Relaxed point defects in Cs2SnI2Cl2 (Fmm2)

Each is one defect in a periodic cell, named by the atoms that it adds and removes. Nearby atoms may have rearranged, and its site needn't be the most stable one. Unless it was free, the lattice is the bulk crystal's, which may come from another functional.

One Cl vacancy (Cl15Cs16I16Sn8, charge +1), loosely relaxed in r2SCAN+rVV10:
55
Lattice="0 -7.8861 -7.8543 0 -7.8861 7.8543 -18.7984 0 -7.8543" pbc="T T T"
Sn -9.385 -7.886 -11.66
I -12.537 -7.884 -11.643
Sn -18.792 -3.915 -11.618
Cs -16.269 -7.972 -11.543
Cl -9.397 -9.77 -9.747
Cl -9.397 -6.002 -9.746
Cl -18.796 -2.036 -9.746
Cs -16.274 -11.73 -7.792
Sn 0.001 -7.946 -7.791
I -12.538 -11.834 -7.708
Sn -9.385 -11.829 -7.735
Sn -18.794 -7.889 -7.719
I -15.63 -7.868 -7.691
Cs -11.794 -7.884 -7.712
Cs -6.995 -7.886 -7.715
I -3.083 -7.85 -7.681
Cs -16.311 -3.988 -7.679
I -12.563 -3.933 -7.72
Sn -9.409 -3.942 -7.733
Cl -9.397 -13.713 -5.821
Cl -9.397 -9.945 -5.821
Cl -18.793 -9.781 -5.812
Cl 0 -9.741 -5.818
Cl -9.4 -5.828 -5.82
Cl -9.4 -2.059 -5.82
I -15.66 -11.869 -3.803
Cs -11.808 -11.829 -3.788
Cs -7.004 -11.832 -3.789
I -3.158 -11.847 -3.799
Sn 0.002 -11.841 -3.805
Cs -16.314 -7.856 -3.834
I -12.566 -7.895 -3.776
Sn -9.411 -7.887 -3.806
I -6.259 -7.884 -3.788
I -15.636 -3.961 -3.797
I -3.129 -3.979 -3.813
Cs -11.793 -3.946 -3.79
Cs -6.985 -3.943 -3.786
Cs -2.528 -7.97 -3.688
Cl 0 -13.74 -1.858
Cl 0 -9.948 -1.894
Cl -9.399 -9.77 -1.892
Cl -9.399 -6.003 -1.893
Cl -0.001 -5.816 -1.916
Cs -2.52 -11.733 0.059
Cs -11.801 -7.886 0.138
Cs -7.002 -7.884 0.143
I -6.227 -3.934 0.139
I -6.26 -11.832 0.151
I -3.161 -7.871 0.159
I -15.715 -7.846 0.172
Cs -2.487 -3.989 0.17
Cl 0.001 -6.002 2.038
Cs -2.481 -7.856 4.02
I -6.232 -7.891 4.083

One Cl vacancy (Cl15Cs16I16Sn8, charge -1), relaxed in r2SCAN+rVV10:
55
Lattice="0 -7.8861 -7.8543 0 -7.8861 7.8543 -18.7984 0 -7.8543" pbc="T T T"
Sn -18.796 -7.304 -15.014
Cl -18.797 -9.651 -13.55
Sn -18.794 -11.81 -11.661
Cs -16.333 -7.986 -11.562
I -12.498 -7.912 -11.618
Sn -9.352 -7.893 -11.649
Cl -9.377 -9.77 -9.742
Cl -9.391 -6.006 -9.743
Cl -18.795 -13.571 -9.602
Cs -16.551 -3.768 -7.907
I -12.488 -11.801 -7.75
Cs -16.332 -11.734 -7.8
Sn -9.346 -11.824 -7.737
Cs -11.846 -7.872 -7.7
Cs -6.936 -7.87 -7.687
I -15.62 -7.831 -7.651
I -12.614 -3.922 -7.736
Sn -9.439 -3.939 -7.734
I -3.179 -7.676 -7.525
Cl -9.365 -13.711 -5.817
Cl -9.387 -9.949 -5.816
Cl -9.423 -5.827 -5.816
Cl -9.407 -2.062 -5.816
Sn -0.002 -4.51 -4.349
I -15.618 -12.041 -3.979
I -3.175 -4.16 -3.997
I -3.174 -11.882 -3.844
Cs -11.856 -11.849 -3.812
Cs -6.948 -11.846 -3.796
I -12.622 -7.91 -3.758
Sn -9.444 -7.897 -3.792
I -6.3 -7.918 -3.755
I -15.622 -3.99 -3.833
Cs -11.846 -3.96 -3.81
Cs -6.936 -3.963 -3.798
Cs -2.467 -7.997 -3.706
Cs -16.552 -8.047 -3.599
Cl -0.002 -6.005 -2.066
Cl -0.006 -9.915 -1.903
Cl -9.418 -9.772 -1.888
Cl -9.404 -6.007 -1.888
Cl -0.004 -2.063 -1.914
Cs -2.247 -3.771 -0.055
Cs -2.455 -11.729 0.033
I -6.295 -11.807 0.126
Sn 0.001 -7.89 0.146
I -6.17 -3.914 0.13
Cs -11.86 -7.871 0.154
Cs -6.951 -7.872 0.166
I -3.175 -7.834 0.206
I -15.616 -7.683 0.323
Cl 0 -9.884 1.929
Cl 0 -6.015 2.063
I -6.179 -7.914 4.11
Cs -2.253 -8.045 4.255

One I vacancy (Cl16Cs16I15Sn8, charge +1), relaxed in r2SCAN+rVV10:
55
Lattice="0 -7.8861 -7.8543 0 -7.8861 7.8543 -18.7984 0 -7.8543" pbc="T T T"
Cl -18.756 -9.77 -13.681
Cl -18.752 -6.008 -13.68
I -12.598 -7.883 -11.714
Sn -9.403 -7.886 -11.659
Cs -16.39 -7.884 -11.511
Cl -18.762 -13.725 -9.721
Cl -9.427 -9.767 -9.745
Cl -9.425 -6.004 -9.745
Cl -18.76 -2.038 -9.734
I -12.594 -11.893 -7.714
Sn -9.4 -11.826 -7.733
Cs -16.381 -11.693 -7.718
I -15.616 -7.886 -7.719
Cs -11.824 -7.886 -7.716
Cs -7.014 -7.885 -7.712
I -2.913 -7.884 -7.74
Sn -0.008 -7.882 -7.726
Cs -16.381 -4.078 -7.719
I -12.593 -3.88 -7.714
Sn -9.4 -3.945 -7.733
Cl -9.368 -13.709 -5.817
Cl -9.422 -9.943 -5.819
Cl -9.424 -5.827 -5.819
Cl -9.372 -2.063 -5.817
Cs -16.387 -7.884 -3.917
I -15.645 -11.835 -3.788
Cs -11.815 -11.827 -3.789
Cs -6.982 -11.829 -3.784
I -3.143 -11.832 -3.783
Sn -0.01 -11.831 -3.804
Sn -9.399 -7.885 -3.806
I -6.242 -7.886 -3.816
I -15.652 -3.933 -3.785
Cs -11.817 -3.941 -3.787
Cs -6.981 -3.943 -3.785
I -3.147 -3.94 -3.782
Sn -0.009 -3.934 -3.804
I -12.591 -7.883 -3.721
Cs -2.441 -7.885 -3.743
Cl -0.019 -9.941 -1.894
Cl -9.37 -9.768 -1.89
Cl -9.37 -6.001 -1.891
Cl -0.017 -5.823 -1.89
I -6.243 -11.866 0.146
Cs -2.441 -11.776 0.133
Cs -11.689 -7.884 0.134
Cs -6.964 -7.886 0.144
I -3.156 -7.881 0.143
Sn -0.036 -7.884 0.116
Cs -2.441 -3.99 0.133
I -6.244 -3.905 0.14
Cl -0.015 -9.765 2.03
Cl -0.014 -6.005 2.033
Cs -2.442 -7.884 4.013
I -6.248 -7.889 4.101

One I vacancy (Cl16Cs16I15Sn8, charge -1), relaxed in r2SCAN+rVV10:
55
Lattice="0 -7.8861 -7.8543 0 -7.8861 7.8543 -18.7984 0 -7.8543" pbc="T T T"
Cl -18.711 -9.747 -13.697
Cl -18.709 -6.02 -13.696
Sn -18.75 -11.826 -11.662
I -12.605 -7.884 -11.672
Sn -9.417 -7.884 -11.666
Sn -18.748 -3.943 -11.662
Cs -16.474 -7.884 -11.642
Cl -9.435 -9.779 -9.76
Cl -9.436 -5.991 -9.759
Cl -18.727 -13.752 -9.727
Cl -18.724 -2.019 -9.728
I -12.602 -11.866 -7.717
Cs -16.458 -11.814 -7.708
Sn -9.414 -11.834 -7.733
I -15.607 -7.884 -7.72
Cs -11.863 -7.884 -7.722
Cs -7.064 -7.886 -7.706
I -3.435 -7.887 -7.737
Cs -16.46 -3.952 -7.708
I -12.603 -3.9 -7.716
Sn -9.415 -3.935 -7.731
Cl -9.408 -13.723 -5.831
Cl -9.432 -9.966 -5.801
Cl -9.437 -5.804 -5.8
Cl -9.408 -2.047 -5.83
Cs -2.362 -7.884 -4.003
I -15.585 -11.823 -3.787
Cs -11.843 -11.829 -3.789
Cs -6.941 -11.829 -3.78
I -3.16 -11.828 -3.779
Cs -16.473 -7.884 -3.807
I -12.612 -7.886 -3.766
Sn -9.417 -7.885 -3.801
I -6.277 -7.886 -3.767
I -15.582 -3.941 -3.785
Cs -11.846 -3.941 -3.789
Cs -6.94 -3.942 -3.779
I -3.157 -3.943 -3.781
Cl -0.022 -9.938 -1.896
Cl -9.411 -9.758 -1.88
Cl -9.413 -6.012 -1.881
Cl -0.02 -5.83 -1.893
Cs -2.354 -12.049 0.139
I -6.281 -11.813 0.148
Sn -17.955 -7.885 0.126
Cs -11.911 -7.884 0.133
Cs -6.935 -7.886 0.143
I -3.143 -7.884 0.142
Sn -0.054 -7.884 0.117
I -6.279 -3.96 0.147
Cs -2.354 -3.723 0.139
Cl -0.022 -9.767 2.035
Cl -0.022 -6.003 2.034
I -6.283 -7.885 4.063
Cs -2.354 -7.886 4.274

One Cs vacancy (Cl16Cs15I16Sn8, charge -1), relaxed in r2SCAN+rVV10:
55
Lattice="0 -7.8861 -7.8543 0 -7.8861 7.8543 -18.7984 0 -7.8543" pbc="T T T"
Sn -18.756 -7.889 -15.59
Cl -18.795 -9.776 -13.672
Cl -18.795 -6.003 -13.672
Sn -18.787 -11.833 -11.662
Cs -16.339 -7.891 -11.658
Sn -9.462 -7.884 -11.687
Sn -18.787 -3.948 -11.661
I -12.565 -7.882 -11.523
Cl -18.794 -13.714 -9.752
Cl -9.376 -9.755 -9.757
Cl -9.374 -6.011 -9.75
Cl -18.795 -2.066 -9.75
Cs -16.336 -11.847 -7.714
Sn -9.45 -11.845 -7.73
I -12.561 -11.694 -7.714
I -15.664 -7.891 -7.714
Cs -11.781 -7.883 -7.72
Cs -7.004 -7.882 -7.714
I -3.217 -7.887 -7.715
I -12.559 -4.071 -7.724
Cs -16.339 -3.937 -7.714
Sn -9.453 -3.92 -7.732
Cl -9.372 -9.918 -5.854
Cl -9.377 -5.86 -5.832
Cl -9.348 -13.616 -5.745
Cl -9.356 -2.142 -5.746
I -12.565 -7.877 -3.903
I -15.634 -11.834 -3.776
Cs -11.803 -11.822 -3.796
Cs -6.97 -11.823 -3.789
I -3.144 -11.833 -3.784
Cs -16.336 -7.892 -3.78
Sn -9.445 -7.882 -3.79
I -6.214 -7.885 -3.797
Cs -2.443 -7.888 -3.8
I -15.637 -3.947 -3.78
Cs -11.806 -3.941 -3.794
Cs -6.972 -3.945 -3.794
I -3.147 -3.942 -3.782
Cl -9.348 -9.856 -1.956
Cl -9.349 -5.933 -1.971
Cl 0.001 -9.949 -1.894
Cl 0.001 -5.831 -1.893
I -6.227 -11.828 0.137
Cs -2.441 -11.843 0.138
I -15.672 -7.888 0.14
Cs -7.121 -7.884 0.139
I -3.195 -7.888 0.145
Sn -0.012 -7.891 0.121
I -6.22 -3.936 0.131
Cs -2.443 -3.932 0.138
Cl 0.001 -9.776 2.035
Cl 0.001 -6.005 2.035
I -6.233 -7.886 4.064
Cs -2.443 -7.888 4.078

One Sn vacancy (Cl16Cs16I16Sn7, charge -2), loosely relaxed in r2SCAN+rVV10:
55
Lattice="0 -7.8861 -7.8543 0 -7.8861 7.8543 -18.7984 0 -7.8543" pbc="T T T"
Cl -18.797 -9.822 -13.647
Cs -16.527 -7.884 -11.889
Sn -18.795 -11.835 -11.656
Sn -9.397 -7.886 -11.659
Sn -18.793 -3.932 -11.654
I -12.546 -7.886 -11.621
Cl -18.796 -13.713 -9.758
Cl -9.403 -9.779 -9.755
Cl -9.403 -5.994 -9.754
Cl -18.796 -2.054 -9.76
Cs -16.504 -12.057 -7.7
I -12.55 -11.804 -7.714
Sn -9.398 -11.831 -7.732
Sn -18.793 -7.885 -7.737
I -15.63 -7.885 -7.713
Cs -11.881 -7.887 -7.718
Cs -7.024 -7.886 -7.709
I -3.411 -7.885 -7.748
I -12.55 -3.967 -7.713
Sn -9.399 -3.943 -7.73
Cs -16.503 -3.71 -7.7
Cl -9.394 -13.705 -5.81
Cl -9.402 -9.956 -5.81
Cl -18.793 -9.757 -5.824
Cl -18.793 -6.015 -5.824
Cl 0.001 -5.946 -5.79
Cl -9.404 -5.818 -5.81
Cl -9.396 -2.069 -5.809
Cs -2.272 -7.884 -4.037
I -15.581 -11.824 -3.785
Cs -11.853 -11.831 -3.791
Cs -6.945 -11.83 -3.784
I -3.209 -11.828 -3.789
I -12.55 -7.887 -3.809
Sn -9.397 -7.887 -3.806
I -6.247 -7.886 -3.76
I -15.583 -3.942 -3.785
Cs -11.853 -3.943 -3.79
Cs -6.945 -3.944 -3.784
I -3.208 -3.935 -3.792
Cs -16.484 -7.883 -3.58
Cl -0.001 -9.931 -1.895
Cl -9.392 -9.78 -1.901
Cl -9.393 -5.994 -1.901
Cl 0 -5.837 -1.892
I -6.248 -11.806 0.149
I -15.389 -7.884 0.111
Cs -11.77 -7.886 0.142
Cs -6.914 -7.886 0.141
I -6.248 -3.969 0.144
Cs -2.292 -3.713 0.15
Cs -2.293 -12.057 0.151
I -3.156 -7.885 0.154
I -6.244 -7.886 4.05
Cs -2.309 -7.884 4.269

One interstitial Cl atom (Cl17Cs16I16Sn8, charge +1), loosely relaxed in r2SCAN+rVV10:
57
Lattice="0 -7.8861 -7.8543 0 -7.8861 7.8543 -18.7984 0 -7.8543" pbc="T T T"
Sn -9.273 -7.893 -11.666
Cs -15.953 -8.226 -11.588
I -12.376 -7.907 -11.582
Cl -9.298 -9.766 -9.751
Cl -9.331 -6.008 -9.753
Cl -18.795 -1.73 -9.516
Cl -18.795 -9.549 -9.425
Cs -16.025 -11.693 -8.023
Cs -16.357 -3.708 -7.899
I -12.426 -11.752 -7.753
Sn -9.302 -11.826 -7.747
Cs -11.731 -7.869 -7.703
Cs -6.963 -7.876 -7.714
I -12.65 -4.002 -7.716
Sn -9.492 -3.941 -7.748
I -3.162 -7.754 -7.602
Sn -18.796 -7.742 -7.626
I -15.92 -7.696 -7.639
Sn 0 -7.721 -7.568
Cl -18.788 -12.627 -6.679
Cl -9.403 -13.709 -5.828
Cl -9.349 -9.947 -5.823
Cl -18.786 -9.381 -5.806
Cl -18.795 -5.89 -5.775
Cl -9.395 -5.827 -5.827
Cl -9.448 -2.065 -5.826
Cl -0.01 -7.03 -4.498
Sn 0 -4.535 -4.108
I -15.685 -12.092 -4.027
I -3.119 -12.049 -4.014
I -3.106 -4.201 -4.039
I -15.684 -4.142 -4.01
Cs -7.01 -11.853 -3.813
Cs -11.827 -11.84 -3.805
Sn -0.002 -11.805 -3.789
I -12.685 -7.898 -3.832
Sn -9.526 -7.892 -3.811
Cs -11.79 -3.969 -3.818
Cs -6.965 -3.952 -3.803
Cs -2.852 -8.244 -3.72
I -6.426 -7.898 -3.73
Cs -16.385 -8.032 -3.616
Cl -9.5 -9.769 -1.896
Cl -9.467 -6.004 -1.896
Cl 0 -5.83 -1.41
Cs -2.757 -11.726 -0.177
Cs -2.437 -3.718 -0.045
I -6.369 -11.756 0.101
Cs -11.837 -7.877 0.139
I -6.139 -4.001 0.142
Cs -7.066 -7.869 0.156
I -15.639 -7.725 0.239
I -2.874 -7.712 0.23
Cl 0.001 -2.195 1.961
I -6.116 -7.893 4.029
Cs -2.411 -8.044 4.236
Cl -0.005 -6.009 5.827

One interstitial Cl atom (Cl17Cs16I16Sn8, charge -1), relaxed in r2SCAN+rVV10:
57
Lattice="0 -7.8861 -7.8543 0 -7.8861 7.8543 -18.7984 0 -7.8543" pbc="T T T"
Cl -18.789 -9.77 -13.669
Cl -18.786 -6.01 -13.675
I -12.562 -7.905 -11.665
Sn -9.39 -7.902 -11.685
Sn -18.759 -3.923 -11.683
Cs -16.397 -7.876 -11.633
Cl -9.452 -5.997 -9.753
Cl -18.749 -13.713 -9.749
Cl -18.79 -9.951 -9.746
Cl -9.415 -9.763 -9.748
Cl -18.781 -2.056 -9.746
I -12.643 -11.878 -7.764
I -15.561 -7.83 -7.776
Cs -7.028 -7.771 -7.831
Cs -16.362 -11.847 -7.724
Sn -9.438 -11.802 -7.712
Sn -18.764 -7.912 -7.711
Cs -11.839 -7.866 -7.732
I -3.172 -7.923 -7.66
Sn -0.009 -7.911 -7.711
Cs -16.398 -3.958 -7.725
I -12.57 -3.914 -7.701
Sn -9.39 -3.918 -7.71
Cl -9.42 -13.714 -5.813
Cl -9.717 -9.945 -5.821
Cl -18.485 -9.763 -5.827
Cl -18.776 -6.002 -5.809
Cl -9.416 -5.827 -5.819
Cl -9.407 -2.057 -5.816
I -6.419 -8.234 -4.138
I -2.983 -3.599 -4.125
Cs -11.837 -11.841 -3.775
I -3.173 -11.794 -3.832
Sn -0.01 -11.811 -3.828
Cs -16.362 -7.871 -3.774
Sn -9.438 -7.907 -3.832
Cs -11.798 -3.951 -3.778
I -15.636 -3.924 -3.802
I -15.553 -11.876 -3.737
Cs -7.034 -11.929 -3.682
I -12.643 -7.838 -3.741
Cs -2.624 -7.747 -3.64
Cs -6.777 -4.082 -3.635
Cl -9.413 -9.779 -1.888
Cl -9.306 -6.008 -1.896
Cl -0.097 -5.814 -1.906
Cl -4.703 -5.917 -1.832
Cs -2.374 -11.94 0.028
Cs -6.778 -7.752 -0.014
Cs -2.629 -4.081 -0.016
Cs -11.796 -7.869 0.121
I -6.224 -11.79 0.191
I -15.63 -7.912 0.155
I -2.986 -8.236 0.476
I -6.416 -3.59 0.472
I -6.228 -7.919 4.02
Cs -2.365 -7.781 4.174

One interstitial I atom (Cl16Cs16I17Sn8, charge +1), loosely relaxed in r2SCAN+rVV10:
57
Lattice="0 -7.8861 -7.8543 0 -7.8861 7.8543 -18.7984 0 -7.8543" pbc="T T T"
Cs -16.406 -7.985 -11.793
I -12.588 -7.647 -11.632
Cl -9.392 -9.559 -9.727
Cl -9.439 -5.823 -9.663
I -15.685 -7.966 -7.862
Cs -16.486 -11.622 -7.784
I -3.138 -7.989 -7.8
Cs -16.805 -4.386 -7.806
Sn -9.383 -11.564 -7.664
Cs -11.826 -7.986 -7.696
Cs -7.011 -7.656 -7.672
I -14.12 -1.9 -7.723
I -12.629 -11.624 -7.586
I -12.814 -4.468 -7.514
Cl -0.095 -6.063 -5.917
Cl -9.368 -5.585 -5.813
Cl -9.469 -1.861 -5.789
Cl -9.312 -13.388 -5.686
Cl -9.395 -9.706 -5.744
Cs -16.415 -7.988 -3.934
Cs -2.503 -8.016 -3.884
Sn -0.095 -4.057 -3.91
I -15.71 -4.048 -3.888
I -3.233 -4.044 -3.898
Sn -9.421 -15.538 -3.762
I -15.722 -11.942 -3.812
I -3.225 -11.918 -3.84
I -6.271 -7.655 -3.768
Sn -9.417 -7.633 -3.77
Cs -6.991 -3.687 -3.752
Cs -6.991 -11.56 -3.744
I -12.576 -7.645 -3.704
Cs -11.87 -3.706 -3.677
Cs -11.894 -11.601 -3.642
Cl -0.185 -6.016 -2.085
Cl -0.09 -10.001 -1.993
Cl -0.111 -13.83 -1.924
Cl -9.319 -5.681 -1.905
Cl -0.09 -2.151 -1.934
Cl -9.418 -9.476 -1.814
I -15.471 -7.251 -0.066
Cs -2.499 -11.916 0.048
I -3.242 -8.05 0.023
Sn -0.136 -8.012 0.019
Cs -2.523 -4.107 0.05
Sn -0.152 -0.091 0.021
Sn -9.361 -11.609 0.155
I -6.369 -11.568 0.161
Cs -6.996 -7.601 0.18
Cs -11.508 -7.322 0.217
I -6.279 -3.647 0.172
Cl -0.125 -9.874 1.927
Cl -0.204 -6.164 2.028
Cl -0.053 -2.02 1.953
Cs -2.522 -8.005 3.97
Sn -0.077 -4.048 3.97
I -6.282 -7.634 4.129

One interstitial I atom (Cl16Cs16I17Sn8, charge -1), relaxed in r2SCAN+rVV10:
57
Lattice="0 -7.8861 -7.8543 0 -7.8861 7.8543 -18.7984 0 -7.8543" pbc="T T T"
Sn -18.773 -7.9 -15.58
Cl -18.759 -9.769 -13.672
Cl -18.765 -6.014 -13.681
Sn -18.772 -11.822 -11.674
I -12.567 -7.91 -11.673
Sn -9.425 -7.891 -11.676
Sn -18.782 -3.92 -11.688
Cs -16.392 -7.86 -11.617
Cl -18.7 -13.714 -9.75
Cl -9.501 -5.996 -9.755
Cl -18.763 -9.96 -9.747
Cl -9.439 -9.752 -9.747
Cl -18.754 -2.05 -9.747
Cs -7.039 -7.732 -7.858
I -12.641 -11.891 -7.773
I -15.562 -7.823 -7.786
Cs -16.348 -11.837 -7.715
Sn -9.408 -11.792 -7.705
Sn -18.793 -7.92 -7.707
Cs -11.857 -7.879 -7.719
I -3.168 -7.898 -7.695
Cs -16.393 -3.976 -7.74
I -12.569 -3.912 -7.688
Sn -9.426 -3.93 -7.722
Cl -9.435 -13.714 -5.808
Cl -9.783 -9.945 -5.816
Cl -18.42 -9.763 -5.828
Cl -18.76 -5.999 -5.808
Cl -9.434 -5.824 -5.824
Cl -9.446 -2.06 -5.817
I -6.448 -8.318 -4.218
I -2.953 -3.513 -4.196
Cs -11.854 -11.831 -3.782
I -3.164 -11.818 -3.803
Cs -16.346 -7.881 -3.786
Sn -9.411 -7.91 -3.837
Cs -2.466 -7.918 -3.797
Cs -11.807 -3.97 -3.757
I -15.626 -3.917 -3.817
Cs -6.943 -3.904 -3.797
Cs -7.046 -11.958 -3.653
I -15.551 -11.889 -3.73
I -12.646 -7.833 -3.736
Cl -9.437 -9.784 -1.886
Cl -9.267 -6.004 -1.897
Cl -0.135 -5.813 -1.907
I -4.714 -5.917 -1.82
Cs -2.356 -11.975 0.005
Cs -11.806 -7.849 0.103
Cs -2.47 -3.914 0.139
I -6.229 -11.814 0.173
I -15.624 -7.919 0.162
Cs -6.942 -7.921 0.152
I -2.962 -8.332 0.553
I -6.444 -3.489 0.553
I -6.227 -7.895 4.044
Cs -2.345 -7.757 4.192

One interstitial Cs atom (Cl16Cs17I16Sn8, charge +1), relaxed in r2SCAN+rVV10:
57
Lattice="0 -7.8861 -7.8543 0 -7.8861 7.8543 -18.7984 0 -7.8543" pbc="T T T"
Cl -18.556 -9.765 -13.684
Cl -18.735 -6.027 -13.687
Cs -16.299 -7.895 -11.662
Sn -18.662 -11.854 -11.64
I -12.54 -7.885 -11.643
Sn -9.413 -7.867 -11.642
Cl -18.765 -2.074 -9.763
Cl -18.657 -13.709 -9.75
Cl -18.74 -9.943 -9.741
Cl -9.408 -9.756 -9.733
Cl -9.44 -6.001 -9.746
Sn -18.657 -15.743 -7.77
I -15.689 -7.814 -7.815
Sn -9.416 -3.964 -7.751
I -12.498 -11.851 -7.735
Cs -16.293 -11.792 -7.684
Sn -9.394 -11.816 -7.721
Cs -11.856 -7.883 -7.724
I -3.113 -7.859 -7.731
Cs -6.97 -7.848 -7.748
Cs -16.306 -3.941 -7.709
I -12.544 -3.94 -7.707
Cl -9.392 -13.699 -5.811
Cl -9.433 -9.944 -5.816
Cl -18.608 -9.766 -5.823
Cl -18.75 -5.99 -5.817
Cl -9.4 -5.832 -5.822
Cl -9.441 -2.062 -5.821
I -3.191 -3.493 -4.221
Cs -2.185 -8.178 -4.056
I -6.162 -8.061 -3.953
Cs -7.099 -3.807 -3.914
Cs -6.968 -11.865 -3.753
I -3.123 -11.866 -3.768
Cs -11.854 -11.831 -3.789
Cs -16.293 -7.916 -3.837
I -12.501 -7.863 -3.771
Sn -9.396 -7.896 -3.815
I -15.572 -3.978 -3.751
Cs -11.782 -3.942 -3.786
Sn -0.059 -3.924 -3.83
I -15.704 -11.913 -3.711
Cl -9.399 -9.78 -1.903
Cl -9.237 -6.006 -1.889
Cl -0.636 -5.816 -1.905
Cs -4.231 -5.897 -1.838
Cs -2.369 -11.957 0.001
I -6.235 -11.86 0.125
Cs -11.776 -7.879 0.134
Sn -0.036 -7.911 0.14
I -15.565 -7.839 0.085
Cs -7.092 -8.023 0.277
I -6.157 -3.764 0.309
Cs -2.187 -3.659 0.402
I -3.179 -8.309 0.535
I -6.23 -7.863 4.099
Cs -2.36 -7.76 4.174

One interstitial Sn atom (Cl16Cs16I16Sn9, charge +2), loosely relaxed in r2SCAN+rVV10:
57
Lattice="0 -7.8861 -7.8543 0 -7.8861 7.8543 -18.7984 0 -7.8543" pbc="T T T"
Sn -18.681 -7.854 -15.629
Cl -18.526 -9.76 -13.689
Cl -18.73 -6.006 -13.704
Cs -16.316 -7.892 -11.665
Sn -18.692 -11.853 -11.642
I -12.565 -7.874 -11.636
Sn -9.436 -7.878 -11.647
Cl -18.751 -13.71 -9.755
Cl -18.765 -2.06 -9.785
Cl -18.739 -9.955 -9.727
Cl -9.424 -9.748 -9.712
Cl -9.406 -6.004 -9.741
I -15.727 -7.856 -7.776
Cs -11.841 -7.836 -7.769
Cs -6.947 -7.8 -7.78
Cs -16.331 -11.804 -7.701
Sn -9.423 -11.826 -7.727
Sn -18.787 -7.898 -7.729
I -3.148 -7.89 -7.707
I -12.561 -3.959 -7.715
Sn -9.439 -3.958 -7.738
Cs -16.32 -3.936 -7.705
I -12.388 -11.752 -7.637
Cl -9.389 -13.679 -5.804
Cl -9.138 -9.94 -5.819
Cl -18.791 -9.769 -5.83
Cl -18.755 -6.012 -5.807
Cl -9.415 -5.859 -5.826
Cl -9.537 -2.062 -5.82
Cs -2.11 -8.146 -4.031
I -3.377 -3.704 -4.013
I -12.38 -7.969 -3.88
Cs -7.197 -3.782 -3.929
I -15.738 -11.875 -3.751
I -3.159 -11.832 -3.796
Cs -16.334 -7.902 -3.828
Sn -9.42 -7.882 -3.794
Cs -11.842 -3.926 -3.799
Sn 0.002 -3.93 -3.825
Cs -11.83 -11.88 -3.733
Cs -6.938 -11.913 -3.708
I -15.595 -3.997 -3.732
I -5.904 -7.5 -3.428
Cl -9.394 -9.791 -1.917
Cl -9.537 -5.998 -1.887
Cl -0.315 -5.815 -1.901
Sn -4.012 -5.9 -1.838
I -5.907 -4.313 -0.231
Cs -2.412 -11.901 0.059
I -15.583 -7.818 0.052
I -6.255 -11.826 0.151
Cs -11.839 -7.904 0.153
I -3.364 -8.117 0.337
Cs -7.185 -8.035 0.301
Cs -2.103 -3.694 0.376
I -6.245 -7.882 4.087
Cs -2.417 -7.811 4.117

Cs in place of one Sn atom (Cl16Cs17I16Sn7, charge -1), loosely relaxed in r2SCAN+rVV10:
56
Lattice="0 -7.8861 -7.8543 0 -7.8861 7.8543 -18.7984 0 -7.8543" pbc="T T T"
Cs -18.787 -7.878 -15.652
Cl -18.784 -5.84 -13.487
Sn -18.795 -11.823 -11.692
Cs -16.41 -7.888 -11.726
Sn -9.403 -7.886 -11.666
Sn -18.795 -3.941 -11.686
I -12.545 -7.885 -11.624
Cl -18.782 -13.627 -9.84
Cl -9.41 -9.78 -9.758
Cl -9.409 -5.991 -9.759
Sn -18.794 -7.883 -7.757
I -3.556 -7.879 -7.753
Cs -16.389 -11.886 -7.71
I -12.542 -11.802 -7.718
Sn -9.399 -11.829 -7.737
I -15.611 -7.886 -7.725
Cs -11.844 -7.886 -7.717
Cs -7.12 -7.886 -7.707
I -12.543 -3.97 -7.718
Cs -16.396 -3.884 -7.71
Sn -9.399 -3.943 -7.736
Cl -9.385 -13.697 -5.806
Cl -9.41 -9.961 -5.806
Cl -18.794 -9.751 -5.84
Cl -18.795 -6.022 -5.831
Cl -9.412 -5.812 -5.806
Cl -9.385 -2.075 -5.805
Cl -0.034 -9.952 -5.668
Cs -2.388 -7.889 -3.874
I -15.582 -11.818 -3.782
Cs -11.835 -11.828 -3.789
Cs -6.958 -11.831 -3.784
I -3.209 -11.843 -3.781
Cs -16.368 -7.886 -3.759
I -12.53 -7.886 -3.806
Sn -9.389 -7.886 -3.813
I -6.252 -7.888 -3.762
I -15.58 -3.94 -3.788
Cs -11.836 -3.944 -3.79
Cs -6.959 -3.942 -3.785
I -3.209 -3.943 -3.794
Cl -0.014 -2.146 -1.971
Cl 0 -9.931 -1.891
Cl -9.387 -9.78 -1.904
Cl -9.387 -5.993 -1.904
Cl 0 -5.834 -1.892
Cs -2.4 -11.891 0.143
I -6.26 -11.808 0.145
I -15.228 -7.887 0.117
Cs -11.667 -7.886 0.14
Cs -6.949 -7.887 0.142
I -3.178 -7.888 0.144
I -6.26 -3.966 0.146
Cs -2.412 -3.888 0.139
I -6.26 -7.888 4.052
Cs -2.425 -7.888 4.096
